Relaxed structures from a DFT study of a free-standing (110) film of 5 cation layers cut from α-PbO2-type (Pbcn) TiO2; indexed on a 4.5 × 5.5 × 4.9 Å cell, bare

They can include metastable forms, forms that only their symmetry keeps from distorting, and reference structures, such as a clean host or a free molecule. Many lattices were held, and may come from another functional. Learned potentials proposed many of the starting structures, and made any amorphous part.

A film (40 O and 20 Ti atoms), relaxed in r2SCAN+rVV10:
60
Lattice="4.885 0 0 0 7.1264 0 0 0 30.2" pbc="T T F"
O 2.137 3.557 6.994
O 0.285 7.121 6.993
O 4.482 2.598 7.629
O 2.825 6.162 7.629
Ti 3.797 0.802 7.777
Ti 3.511 4.365 7.778
O 2.019 1.326 8.468
Ti 1.213 2.985 8.546
O 0.403 4.889 8.468
Ti 1.209 6.549 8.546
O 4.493 0.36 9.389
O 2.815 3.923 9.389
O 0.388 2.904 10.395
O 2.035 6.468 10.394
Ti 3.572 0.181 11.1
Ti 3.735 3.744 11.1
O 2.828 1.893 11.223
O 4.479 5.456 11.222
O 0.379 0.657 12.014
O 2.044 4.22 12.014
Ti 1.202 2.293 12.167
Ti 1.22 5.856 12.167
O 4.48 3.213 12.832
O 2.828 6.776 12.832
O 2.033 2.209 13.889
O 0.389 5.772 13.889
Ti 3.625 3.107 14.532
Ti 3.682 6.67 14.532
O 4.482 1.207 14.712
O 2.825 4.77 14.712
O 0.382 3.531 15.488
O 2.039 7.094 15.488
Ti 1.239 1.632 15.668
Ti 1.182 5.195 15.668
O 2.831 2.53 16.311
O 4.476 6.093 16.311
O 0.385 1.525 17.368
O 2.037 5.088 17.368
Ti 3.662 2.445 18.034
Ti 3.644 6.008 18.034
O 2.821 0.518 18.187
O 4.486 4.081 18.186
O 2.036 2.845 18.977
O 0.385 6.408 18.978
Ti 1.13 0.994 19.1
Ti 1.292 4.557 19.1
O 4.477 1.834 19.805
O 2.83 5.397 19.805
O 2.05 0.815 20.811
O 0.372 4.377 20.811
Ti 3.652 1.752 21.654
O 2.846 3.412 21.732
Ti 3.656 5.315 21.654
O 4.461 6.975 21.732
Ti 1.354 0.372 22.422
Ti 1.068 3.935 22.422
O 0.382 2.139 22.571
O 2.04 5.703 22.571
O 2.727 1.181 23.207
O 4.58 4.744 23.207
